Relaxed point defects in AlSc3O6 (Ia-3)

Each is one defect in a periodic cell, named by the atoms that it adds and removes. Nearby atoms may have rearranged, and its site needn't be the most stable one. Unless it was free, the lattice is the bulk crystal's, which may come from another functional.

Sc in place of one O atom (Al8O47Sc25, charge -1), loosely relaxed in r2SCAN:
80
Lattice="0 0 -9.6036 0 9.6036 0 9.6036 0 0" pbc="T T T"
Sc 2.413 4.452 -9.578
Sc 4.759 2.264 -9.489
Sc 0.017 7.228 -9.272
O 8.54 1.535 -8.465
O 1.484 5.937 -8.495
O 5.96 6.447 -8.48
O 3.538 7.76 -8.514
O 8.035 8.418 -8.5
O 1.08 3.237 -8.367
O 6.398 3.608 -8.403
O 3.247 1.18 -8.187
O 3.732 3.767 -8.126
O 1.156 8.505 -8.058
O 8.406 5.924 -8.048
O 6.025 1.162 -7.906
Sc 4.59 9.212 -7.483
Al 7.398 2.39 -7.334
Sc 5.191 5.01 -7.268
Sc 0.276 4.836 -7.174
Al 2.329 7.173 -7.226
Al 7.26 7.19 -7.208
Sc 9.224 9.551 -7.202
Al 2.039 2.406 -7.045
Sc 4.587 2.26 -6.893
O 8.308 3.674 -6.359
O 3.603 5.907 -6.376
O 6.039 8.371 -6.445
O 1.088 1.064 -6.276
O 3.185 8.397 -6.051
O 7.985 1.189 -5.964
O 1.09 6.373 -5.994
O 8.493 8.04 -5.982
O 6.407 5.997 -5.928
O 5.631 3.466 -5.768
O 1.309 3.669 -5.805
Sc 4.759 7.253 -5.159
Sc 9.504 2.353 -5.069
Sc 2.547 0.382 -4.865
Sc 2.4 5.134 -4.814
Sc 7.092 9.29 -4.845
Sc 7.136 4.469 -4.749
Sc 0.021 7.251 -4.443
Sc 4.795 2.382 -4.134
O 8.054 5.992 -3.701
O 3.685 6.355 -3.661
O 5.936 8 -3.653
O 1.617 8.438 -3.728
O 6.482 1.198 -3.588
O 1.128 1.586 -3.603
O 8.48 3.266 -3.587
O 3.16 3.669 -3.609
O 8.469 8.526 -3.273
O 1.178 5.931 -3.242
O 3.601 1.138 -3.091
O 6.014 3.729 -3.113
Al 7.246 7.222 -2.461
Al 2.361 2.418 -2.393
Al 7.286 2.411 -2.37
Sc 4.413 4.849 -2.388
Sc 9.259 4.83 -2.394
Al 2.403 7.189 -2.435
Sc 0.425 9.597 -2.418
Sc 5.188 9.596 -2.338
O 3.627 8.397 -1.716
O 8.502 1.112 -1.567
O 5.99 5.935 -1.589
O 1.166 3.7 -1.541
O 6.062 1.667 -1.206
O 3.648 3.223 -1.199
O 8.51 6.37 -1.19
O 1.157 8.032 -1.189
O 6.523 8.406 -1.225
O 1.625 1.187 -1.066
O 8.084 3.643 -1.073
O 3.209 5.952 -1.127
Sc 0.028 2.376 -0.385
Sc 4.844 7.286 -0.434
Sc 7.155 0.311 -0.012
Sc 7.198 5.173 -0.036
Sc 2.515 9.246 -0.033

Sc in place of one O atom (Al8O47Sc25, charge -3), loosely relaxed in r2SCAN:
80
Lattice="0 0 -9.6036 0 9.6036 0 9.6036 0 0" pbc="T T T"
Sc 7.135 0.328 -9.594
Sc 2.505 4.478 -9.544
Sc 4.854 2.451 -9.433
Sc 9.602 7.214 -9.279
O 1.49 5.941 -8.491
O 6.023 6.569 -8.462
O 3.506 7.721 -8.527
O 8.067 8.443 -8.507
O 8.526 1.567 -8.431
O 1.07 3.245 -8.385
O 6.45 3.607 -8.341
O 3.267 1.122 -8.164
O 1.149 8.499 -8.053
O 8.417 5.923 -8.045
O 6.043 1.147 -7.904
O 3.584 3.613 -7.881
Sc 4.622 9.155 -7.543
Sc 5.133 5.003 -7.408
Al 7.373 2.419 -7.24
Sc 0.289 4.843 -7.189
Al 2.32 7.168 -7.225
Al 7.272 7.185 -7.217
Sc 9.236 9.576 -7.209
Al 2.091 2.453 -7.097
Sc 4.595 2.145 -6.832
O 3.599 5.893 -6.383
O 6.059 8.365 -6.436
O 1.119 1.101 -6.309
O 8.369 3.695 -6.328
O 3.198 8.38 -6.067
O 6.376 5.951 -5.967
O 1.094 6.375 -5.993
O 8.496 8.053 -5.991
O 8.023 1.203 -5.926
O 5.795 3.294 -5.812
O 1.367 3.676 -5.828
Sc 4.774 7.222 -5.17
Sc 9.549 2.379 -5.074
Sc 2.578 0.386 -4.895
Sc 7.135 4.472 -4.762
Sc 2.428 5.138 -4.789
Sc 7.064 9.312 -4.847
Sc 0.013 7.256 -4.459
Sc 4.797 2.367 -4.116
O 8.061 6.006 -3.735
O 3.692 6.365 -3.673
O 5.928 8.031 -3.672
O 1.604 8.444 -3.74
O 6.485 1.196 -3.552
O 1.13 1.582 -3.607
O 8.489 3.27 -3.59
O 3.171 3.67 -3.577
O 1.158 5.933 -3.275
O 8.462 8.538 -3.286
O 3.588 1.125 -3.091
O 6.017 3.733 -3.125
Al 2.393 7.189 -2.464
Al 7.233 7.255 -2.479
Al 2.341 2.405 -2.38
Al 7.287 2.419 -2.366
Sc 9.248 4.848 -2.382
Sc 0.412 9.6 -2.416
Sc 4.435 4.8 -2.261
Sc 5.174 9.599 -2.289
O 6.015 6.03 -1.731
O 3.61 8.39 -1.719
O 8.499 1.126 -1.563
O 1.139 3.703 -1.553
O 6.063 1.705 -1.184
O 3.557 3.111 -1.171
O 3.076 5.969 -1.221
O 8.488 6.385 -1.204
O 1.13 8.044 -1.2
O 6.533 8.441 -1.233
O 1.58 1.171 -1.055
O 8.059 3.653 -1.083
Sc 0.013 2.405 -0.376
Sc 4.8 7.191 -0.444
Sc 7.065 5.165 -0.09
Sc 2.527 9.241 -0.045

Sc in place of one O atom (Al8O47Sc25, charge +2, atomic moments summing to 0.7 μB), loosely relaxed in r2SCAN:
80
Lattice="0 0 -9.6036 0 9.6036 0 9.6036 0 0" pbc="T T T"
Sc 2.363 4.449 -9.602
Sc 4.796 2.394 -9.481
Sc 9.597 7.182 -9.244
O 8.58 1.492 -8.484
O 1.521 5.942 -8.475
O 5.944 6.429 -8.463
O 3.605 7.872 -8.482
O 8.047 8.41 -8.48
O 1.043 3.243 -8.442
O 3.32 1.178 -8.314
O 6.331 3.541 -8.322
O 5.998 1.061 -8.02
O 3.631 3.702 -8.038
O 8.403 5.9 -8.03
O 1.174 8.467 -8.032
Al 7.488 2.349 -7.358
Sc 4.478 9.244 -7.299
Al 2.12 2.422 -7.244
Sc 0.304 4.829 -7.172
Sc 5.143 5.029 -7.235
Al 2.332 7.157 -7.195
Al 7.248 7.192 -7.191
Sc 9.261 9.529 -7.179
Sc 4.749 2.279 -6.913
O 8.327 3.658 -6.364
O 3.585 5.94 -6.369
O 6.01 8.408 -6.379
O 1.187 1.1 -6.349
O 8.014 1.174 -5.969
O 1.081 6.356 -5.966
O 8.501 8.028 -5.963
O 1.467 3.622 -5.901
O 6.398 5.997 -5.926
O 3.202 8.4 -5.95
O 5.474 3.562 -5.657
Sc 9.562 2.38 -5.112
Sc 4.789 7.19 -5.122
Sc 2.446 0.355 -4.802
Sc 2.382 5.141 -4.795
Sc 7.176 9.243 -4.812
Sc 7.129 4.445 -4.741
Sc 9.598 7.2 -4.413
Sc 4.793 2.396 -4.071
O 8.005 5.966 -3.676
O 1.596 8.42 -3.691
O 6.432 1.162 -3.627
O 1.104 1.561 -3.617
O 8.472 3.233 -3.605
O 3.153 3.62 -3.628
O 3.668 6.363 -3.625
O 5.92 8.008 -3.627
O 1.156 5.91 -3.221
O 8.432 8.483 -3.225
O 3.584 1.076 -3.137
O 6.009 3.684 -3.053
Al 2.333 2.397 -2.394
Al 7.253 2.379 -2.373
Sc 4.396 4.839 -2.397
Sc 9.218 4.807 -2.391
Al 2.38 7.193 -2.404
Al 7.213 7.191 -2.403
Sc 5.185 9.533 -2.407
Sc 0.387 9.578 -2.415
O 8.456 1.092 -1.578
O 1.148 3.686 -1.568
O 5.962 5.903 -1.566
O 3.626 8.466 -1.569
O 5.962 1.534 -1.191
O 3.628 3.223 -1.199
O 8.467 6.358 -1.16
O 1.118 8.023 -1.165
O 1.597 1.163 -1.078
O 8.025 3.606 -1.059
O 3.197 5.958 -1.118
O 6.387 8.405 -1.125
Sc 0.013 2.383 -0.423
Sc 4.793 7.175 -0.422
Sc 7.244 0.301 -0.033
Sc 7.203 5.157 -0.002
Sc 2.389 9.212 -0.001

Sc in place of one O atom (Al8O47Sc25, charge +4, atomic moments summing to 0.5 μB), loosely relaxed in r2SCAN:
80
Lattice="0 0 -9.6036 0 9.6036 0 9.6036 0 0" pbc="T T T"
Sc 7.33 5.252 -9.468
Sc 0.046 7.22 -9.229
O 8.586 1.501 -8.46
O 1.05 3.249 -8.488
O 1.567 5.944 -8.494
O 3.654 7.919 -8.49
O 8.073 8.434 -8.488
O 3.955 3.941 -8.435
O 6.038 6.572 -8.392
O 6.509 3.605 -8.256
O 3.15 1.236 -7.992
O 1.206 8.484 -8.024
O 6.032 1.086 -7.934
O 8.49 5.972 -7.949
Sc 4.705 2.428 -7.378
Al 1.841 2.249 -7.271
Al 7.52 2.363 -7.279
Sc 4.525 9.263 -7.307
Sc 0.365 4.836 -7.189
Sc 5.218 5.132 -7.238
Al 2.365 7.165 -7.222
Al 7.285 7.25 -7.153
Sc 9.242 9.517 -7.177
O 3.618 5.967 -6.391
O 8.405 3.688 -6.304
O 6.027 8.465 -6.325
O 1.111 1.023 -6.232
O 1.578 3.536 -5.991
O 1.114 6.361 -5.986
O 8.511 8.041 -5.954
O 8.047 1.195 -5.922
O 6.422 6.027 -5.871
O 3.274 8.46 -5.936
O 5.505 3.452 -5.825
Sc 9.562 2.391 -5.055
Sc 4.819 7.221 -5.101
Sc 2.384 5.149 -4.855
Sc 7.121 4.453 -4.757
Sc 7.21 9.269 -4.805
Sc 2.388 0.268 -4.735
Sc 0.003 7.177 -4.442
Sc 4.814 2.405 -4.21
O 6.403 1.162 -3.659
O 3.145 3.591 -3.739
O 3.627 6.405 -3.674
O 1.577 8.397 -3.679
O 1.107 1.55 -3.583
O 8.439 3.235 -3.586
O 7.967 5.995 -3.646
O 5.965 7.999 -3.594
O 3.616 1.041 -3.273
O 1.12 5.878 -3.266
O 8.492 8.542 -3.265
O 5.935 3.671 -3.082
Sc 4.257 4.855 -2.514
Al 7.37 7.367 -2.459
Al 7.271 2.313 -2.438
Al 2.338 2.391 -2.415
Sc 9.175 4.815 -2.386
Al 2.345 7.196 -2.408
Sc 5.16 9.535 -2.376
Sc 0.4 9.601 -2.375
O 8.435 1.072 -1.574
O 1.096 3.675 -1.603
O 3.631 8.463 -1.55
O 3.609 3.2 -1.318
O 5.946 1.498 -1.186
O 3.083 5.985 -1.209
O 8.403 6.407 -1.168
O 1.12 8.055 -1.155
O 1.606 1.179 -1.059
O 6.381 8.288 -1.129
O 7.896 3.594 -1.047
O 5.61 5.264 -0.994
Sc 9.574 2.389 -0.441
Sc 5.389 3.242 -0.447
Sc 4.76 7.075 -0.392
Sc 2.38 4.432 -0.074
Sc 7.209 0.303 0.001
Sc 2.407 9.242 -0.013

Al in place of one O atom (Al9O47Sc24, charge +1), loosely relaxed in r2SCAN:
80
Lattice="0 0 -9.6036 0 9.6036 0 9.6036 0 0" pbc="T T T"
Sc 4.826 2.41 -9.378
Sc 0.005 7.22 -9.274
O 6.365 3.665 -8.485
O 1.538 5.953 -8.499
O 5.936 6.411 -8.484
O 3.626 7.899 -8.513
O 8.045 8.446 -8.522
O 3.313 1.128 -8.434
O 8.425 1.579 -8.45
O 1.088 3.255 -8.43
O 8.418 5.936 -8.057
O 1.153 8.5 -8.077
O 3.717 3.527 -7.839
O 5.8 1.332 -7.742
Sc 4.466 9.301 -7.274
Al 2.12 2.44 -7.185
Al 7.29 2.439 -7.235
Sc 0.302 4.851 -7.178
Sc 5.201 4.981 -7.236
Al 2.341 7.178 -7.237
Al 7.252 7.19 -7.226
Sc 9.226 9.584 -7.198
Al 4.533 2.236 -6.723
O 6.027 8.373 -6.511
O 1.181 1.11 -6.369
O 8.351 3.703 -6.362
O 3.612 5.929 -6.401
O 1.088 6.372 -5.995
O 8.487 8.05 -5.995
O 3.118 8.399 -6.04
O 8.023 1.2 -5.938
O 5.748 3.257 -5.917
O 1.452 3.655 -5.893
O 6.39 5.961 -5.923
Sc 9.574 2.379 -5.12
Sc 4.769 7.276 -5.137
Sc 7.098 9.286 -4.861
Sc 2.558 0.366 -4.803
Sc 7.175 4.454 -4.755
Sc 2.399 5.173 -4.812
Sc 0.006 7.253 -4.448
Sc 4.854 2.333 -4.144
O 8.063 5.971 -3.716
O 1.635 8.461 -3.718
O 6.522 1.188 -3.552
O 1.151 1.596 -3.633
O 8.507 3.251 -3.61
O 3.199 3.665 -3.639
O 3.679 6.397 -3.644
O 6.005 7.93 -3.638
O 1.179 5.948 -3.243
O 8.468 8.513 -3.242
O 3.606 1.185 -3.06
O 6.013 3.695 -3.144
Sc 5.176 9.517 -2.498
Sc 0.418 0.012 -2.448
Al 2.368 2.432 -2.393
Al 7.274 2.408 -2.368
Sc 4.418 4.846 -2.422
Sc 9.256 4.831 -2.417
Al 2.396 7.219 -2.427
Al 7.253 7.207 -2.438
O 8.478 1.104 -1.554
O 5.985 5.908 -1.59
O 3.637 8.475 -1.604
O 1.18 3.717 -1.545
O 8.5 6.38 -1.202
O 1.129 8.041 -1.204
O 6.396 8.42 -1.154
O 1.575 1.202 -1.082
O 5.953 1.537 -1.129
O 3.689 3.294 -1.134
O 8.057 3.627 -1.105
O 3.211 5.971 -1.132
Sc 9.602 2.403 -0.375
Sc 4.81 7.195 -0.444
Sc 7.267 0.329 -0.098
Sc 2.38 4.459 -0.018
Sc 7.204 5.183 -0.04
Sc 2.407 9.236 -0.023

Al in place of one O atom (Al9O47Sc24, charge +3), loosely relaxed in r2SCAN:
80
Lattice="0 0 -9.6036 0 9.6036 0 9.6036 0 0" pbc="T T T"
Sc 4.825 2.42 -9.375
Sc 9.588 7.205 -9.249
O 1.078 3.255 -8.472
O 6.332 3.647 -8.478
O 1.533 5.941 -8.497
O 3.604 7.886 -8.492
O 8.023 8.447 -8.482
O 3.262 1.125 -8.364
O 8.45 1.571 -8.435
O 5.921 6.422 -8.45
O 8.405 5.928 -8.032
O 1.157 8.474 -8.033
O 5.826 1.275 -7.783
O 3.715 3.436 -7.719
Al 2.117 2.399 -7.291
Sc 4.453 9.253 -7.315
Al 7.318 2.418 -7.221
Sc 0.314 4.837 -7.185
Sc 5.19 4.955 -7.229
Al 2.337 7.152 -7.217
Al 7.237 7.2 -7.201
Sc 9.233 9.569 -7.187
Al 4.605 2.174 -6.734
O 1.224 1.1 -6.361
O 8.368 3.691 -6.36
O 3.608 5.917 -6.397
O 6.006 8.422 -6.388
O 1.101 6.36 -5.98
O 8.495 8.03 -5.973
O 8.047 1.177 -5.911
O 5.781 3.216 -5.902
O 1.509 3.612 -5.933
O 6.368 5.948 -5.909
O 3.236 8.423 -5.947
Sc 9.586 2.39 -5.128
Sc 4.801 7.176 -5.133
Sc 2.436 0.345 -4.787
Sc 7.189 4.437 -4.755
Sc 2.383 5.144 -4.808
Sc 7.206 9.234 -4.797
Sc -0.001 7.201 -4.431
Sc 4.85 2.391 -4.113
O 8.021 5.967 -3.698
O 1.596 8.438 -3.711
O 6.428 1.163 -3.602
O 1.124 1.557 -3.628
O 8.49 3.226 -3.612
O 3.214 3.609 -3.646
O 3.668 6.369 -3.641
O 5.922 8.016 -3.63
O 3.619 1.084 -3.194
O 1.166 5.916 -3.237
O 8.436 8.483 -3.23
O 6.007 3.701 -3.129
Al 2.347 2.39 -2.403
Al 7.263 2.393 -2.374
Sc 9.222 4.819 -2.405
Sc 4.406 4.855 -2.405
Al 2.378 7.204 -2.417
Al 7.217 7.196 -2.411
Sc 5.185 9.529 -2.394
Sc 0.38 9.584 -2.412
O 8.438 1.085 -1.556
O 1.157 3.689 -1.582
O 5.964 5.915 -1.583
O 3.622 8.479 -1.576
O 8.48 6.374 -1.184
O 1.108 8.03 -1.185
O 1.584 1.183 -1.095
O 5.925 1.527 -1.135
O 3.663 3.266 -1.132
O 8.031 3.614 -1.098
O 3.194 5.973 -1.138
O 6.381 8.416 -1.107
Sc 9.58 2.393 -0.396
Sc 4.792 7.178 -0.424
Sc 2.315 4.47 -0.084
Sc 7.251 0.335 -0.043
Sc 7.201 5.181 -0.02
Sc 2.372 9.216 -0.014

Al in place of one O atom (Al9O47Sc24, charge +5), loosely relaxed in r2SCAN:
80
Lattice="0 0 -9.6036 0 9.6036 0 9.6036 0 0" pbc="T T T"
Sc 9.581 7.198 -9.234
O 1.554 5.949 -8.505
O 5.924 6.439 -8.458
O 3.623 7.982 -8.498
O 8.018 8.448 -8.503
O 5.345 1.117 -8.369
O 8.325 1.59 -8.432
O 1.072 3.215 -8.383
O 6.338 3.58 -8.333
O 1.175 8.513 -8.068
O 3.657 3.371 -7.999
O 8.407 5.931 -8.022
Al 4.851 2.355 -7.198
Sc 0.343 4.887 -7.174
Sc 5.181 5.058 -7.247
Al 2.328 7.17 -7.217
Al 7.258 7.223 -7.212
Sc 4.445 9.243 -7.226
Sc 9.223 9.597 -7.213
Al 2.139 2.54 -7.052
Al 7.517 2.56 -7.13
O 1.171 1.142 -6.381
O 3.594 5.889 -6.422
O 6.003 8.457 -6.402
O 8.45 3.786 -6.262
O 3.701 1.51 -6.187
O 5.877 3.082 -5.999
O 1.104 6.396 -5.985
O 8.501 8.045 -5.999
O 8.055 1.22 -5.924
O 6.349 5.95 -5.913
O 3.214 8.366 -5.916
O 1.502 3.671 -5.843
Sc 9.595 2.4 -5.067
Sc 4.792 7.165 -5.117
Sc 2.372 0.302 -4.8
Sc 2.361 5.185 -4.782
Sc 7.233 9.225 -4.801
Sc 7.175 4.458 -4.72
Sc 9.582 7.189 -4.434
Sc 4.786 2.363 -4.29
O 6.376 1.138 -3.742
O 3.194 3.597 -3.706
O 8.003 5.954 -3.672
O 5.942 7.978 -3.664
O 1.555 8.41 -3.712
O 1.108 1.538 -3.594
O 8.468 3.218 -3.588
O 3.655 6.373 -3.646
O 3.609 1.055 -3.276
O 5.938 3.648 -3.216
O 1.143 5.89 -3.231
O 8.43 8.479 -3.233
Al 7.265 2.335 -2.473
Sc 4.374 4.84 -2.466
Sc 5.157 9.492 -2.483
Al 2.356 2.371 -2.417
Sc 9.219 4.795 -2.379
Al 2.36 7.155 -2.439
Al 7.217 7.186 -2.418
Sc 0.357 9.571 -2.411
O 5.944 5.836 -1.554
O 3.607 8.42 -1.641
O 8.456 1.071 -1.549
O 1.121 3.647 -1.541
O 5.99 1.472 -1.351
O 3.636 3.222 -1.231
O 8.47 6.364 -1.167
O 1.093 7.976 -1.207
O 6.358 8.373 -1.16
O 7.924 3.584 -1.077
O 3.188 5.925 -1.133
O 1.643 1.154 -1.025
Sc 4.781 7.16 -0.45
Sc 9.559 2.373 -0.356
Sc 5.161 2.68 -0.173
Sc 7.182 0.284 -0.074
Sc 2.337 9.084 -0.144
Sc 2.333 4.401 -0.043
Sc 7.233 5.211 -0.018

Al in place of one O atom (Al9O47Sc24, charge +2, atomic moments summing to 0.6 μB), relaxed in r2SCAN:
80
Lattice="0 0 -9.6036 0 9.6036 0 9.6036 0 0" pbc="T T T"
Sc 4.8 2.342 -9.381
Sc 9.599 7.224 -9.264
O 1.067 3.263 -8.473
O 6.352 3.664 -8.479
O 1.523 5.945 -8.507
O 5.939 6.446 -8.458
O 3.562 7.832 -8.498
O 8.024 8.453 -8.489
O 8.443 1.577 -8.449
O 3.202 1.148 -8.297
O 8.413 5.942 -8.044
O 1.153 8.494 -8.049
O 3.71 3.465 -7.751
O 5.832 1.353 -7.716
Sc 4.503 9.261 -7.421
Al 2.106 2.405 -7.294
Al 7.33 2.449 -7.253
Sc 5.195 4.968 -7.251
Sc 0.315 4.85 -7.197
Al 2.342 7.17 -7.229
Al 7.245 7.214 -7.211
Sc 9.234 9.586 -7.206
Al 4.585 2.222 -6.712
O 1.209 1.112 -6.351
O 8.362 3.709 -6.362
O 3.613 5.924 -6.4
O 6.021 8.447 -6.409
O 1.111 6.37 -5.991
O 8.507 8.045 -5.989
O 3.25 8.453 -5.989
O 8.049 1.2 -5.926
O 5.726 3.295 -5.872
O 1.505 3.622 -5.935
O 6.378 5.975 -5.929
Sc 4.797 7.214 -5.164
Sc 9.583 2.398 -5.128
Sc 2.452 0.356 -4.804
Sc 7.181 4.462 -4.762
Sc 2.403 5.153 -4.818
Sc 7.207 9.254 -4.814
Sc 0.017 7.222 -4.449
Sc 4.857 2.427 -4.093
O 8.039 5.986 -3.714
O 3.69 6.37 -3.657
O 5.926 8.04 -3.665
O 1.609 8.448 -3.729
O 6.436 1.184 -3.628
O 1.136 1.576 -3.631
O 8.496 3.246 -3.619
O 3.215 3.634 -3.634
O 8.46 8.504 -3.268
O 3.627 1.103 -3.194
O 1.184 5.929 -3.249
O 6.026 3.739 -3.128
Al 2.361 2.406 -2.398
Al 7.277 2.409 -2.372
Sc 9.242 4.833 -2.411
Sc 4.422 4.88 -2.384
Al 2.405 7.208 -2.428
Al 7.24 7.214 -2.442
Sc 0.393 9.596 -2.417
Sc 5.204 9.563 -2.383
O 8.455 1.093 -1.568
O 1.169 3.701 -1.578
O 5.981 5.949 -1.592
O 3.632 8.457 -1.646
O 5.986 1.615 -1.185
O 8.504 6.378 -1.199
O 1.131 8.038 -1.198
O 6.481 8.419 -1.204
O 1.603 1.191 -1.099
O 3.669 3.256 -1.134
O 8.059 3.638 -1.103
O 3.211 5.977 -1.127
Sc 9.579 2.389 -0.404
Sc 4.841 7.262 -0.417
Sc 2.342 4.472 -0.069
Sc 7.188 0.322 -0.027
Sc 7.201 5.193 -0.034
Sc 2.419 9.222 -0.035

Al in place of one O atom (Al9O47Sc24, charge +4, atomic moments summing to 0.5 μB), loosely relaxed in r2SCAN:
80
Lattice="0 0 -9.6036 0 9.6036 0 9.6036 0 0" pbc="T T T"
Sc 4.904 2.483 -9.462
Sc 9.591 7.2 -9.24
O 1.03 3.273 -8.474
O 6.32 3.653 -8.477
O 1.531 5.938 -8.488
O 3.609 7.887 -8.5
O 8.034 8.443 -8.477
O 8.463 1.554 -8.445
O 5.925 6.448 -8.449
O 3.314 1.184 -8.11
O 8.401 5.928 -8.025
O 1.176 8.476 -8.019
O 5.849 1.269 -7.803
O 3.665 3.527 -7.797
Al 2.041 2.441 -7.284
Sc 4.524 9.184 -7.345
Al 7.345 2.385 -7.237
Sc 0.293 4.85 -7.174
Sc 5.169 4.996 -7.241
Al 2.331 7.145 -7.222
Al 7.256 7.198 -7.192
Sc 9.242 9.562 -7.182
Al 4.572 2.218 -6.94
O 8.336 3.679 -6.358
O 3.605 5.961 -6.391
O 6.044 8.418 -6.363
O 1.221 1.113 -6.335
O 1.105 6.368 -5.974
O 8.514 8.026 -5.967
O 8.05 1.171 -5.915
O 5.657 3.193 -5.925
O 1.499 3.615 -5.927
O 6.361 5.939 -5.908
O 3.304 8.487 -5.928
Sc 9.57 2.389 -5.108
Sc 4.814 7.181 -5.108
Sc 7.172 4.434 -4.76
Sc 2.382 5.156 -4.804
Sc 7.235 9.228 -4.78
Sc 2.379 0.297 -4.746
Sc 9.592 7.18 -4.421
Sc 4.853 2.406 -4.148
O 3.208 3.601 -3.664
O 8.012 5.95 -3.699
O 1.583 8.417 -3.691
O 6.42 1.162 -3.626
O 1.106 1.547 -3.6
O 8.477 3.225 -3.611
O 3.666 6.373 -3.632
O 5.939 8.009 -3.621
O 3.621 1.065 -3.258
O 1.168 5.906 -3.229
O 8.447 8.47 -3.215
O 5.989 3.683 -3.139
Al 2.343 2.398 -2.408
Al 7.268 2.385 -2.394
Sc 9.223 4.812 -2.401
Sc 4.398 4.855 -2.413
Al 2.378 7.188 -2.401
Al 7.222 7.185 -2.404
Sc 5.184 9.519 -2.411
Sc 0.376 9.575 -2.387
O 8.444 1.083 -1.565
O 1.16 3.684 -1.575
O 5.965 5.899 -1.585
O 3.62 8.487 -1.568
O 5.94 1.506 -1.162
O 3.664 3.251 -1.159
O 8.488 6.372 -1.178
O 1.126 8.037 -1.156
O 1.621 1.186 -1.061
O 8.014 3.609 -1.099
O 3.194 5.964 -1.13
O 6.381 8.405 -1.112
Sc 9.572 2.398 -0.405
Sc 4.798 7.17 -0.44
Sc 7.267 0.31 -0.057
Sc 2.329 4.461 -0.058
Sc 7.206 5.19 -0.019
Sc 2.372 9.211 -0.002
